Relaxed crystal structures

CaVO3 (Pnma), relaxed in r2SCAN+U:
{"group": "Pnma", "cell": {"a": 5.36, "b": 7.669, "c": 5.247}, "sites": [["Ca", "4c", 0.0405, 0.25, 0.9963], ["V", "4b", 0, 0, 0.5], ["O", "4c", 0.4838, 0.25, 0.0666], ["O", "8d", 0.2988, 0.0333, 0.7167]]}

Ca3V2O7 (Cmc21), relaxed in r2SCAN+U:
{"group": "Cmc2_1", "cell": {"a": 19.965, "b": 5.226, "c": 5.275}, "sites": [["Ca", "4a", 0, 0.2476, 0.027], ["Ca", "8b", 0.1896, 0.7422, 0.4784], ["V", "8b", 0.0982, 0.2488, 0.4995], ["O", "4a", 0, 0.794, 0.9893], ["O", "8b", 0.1971, 0.7163, 0.0076], ["O", "8b", 0.0898, 0.5397, 0.3046], ["O", "8b", 0.1049, 0.04, 0.1969]]}

GeVO4 (P-421m), relaxed in r2SCAN+U:
{"group": "P-42_1m", "cell": {"a": 4.418, "c": 5.881}, "sites": [["V", "2c", 0, 0.5, 0.1278], ["Ge", "2c", 0, 0.5, 0.6233], ["O", "4e", 0.3041, 0.8041, 0.1307], ["O", "4e", 0.3036, 0.8036, 0.6205]]}

GeVO4 (P-1), relaxed in r2SCAN+U:
{"group": "P-1", "cell": {"a": 4.387, "b": 4.854, "c": 5.336, "alpha": 91.29, "beta": 90.67, "gamma": 90.14}, "sites": [["Ge", "2i", 0.0015, 0.2484, 0.1533], ["V", "2i", 0.4916, 0.2562, 0.6539], ["O", "2i", 0.2258, 0.0788, 0.8876], ["O", "2i", 0.228, 0.5805, 0.1222], ["O", "2i", 0.263, 0.5842, 0.6231], ["O", "2i", 0.2664, 0.0909, 0.3846]]}
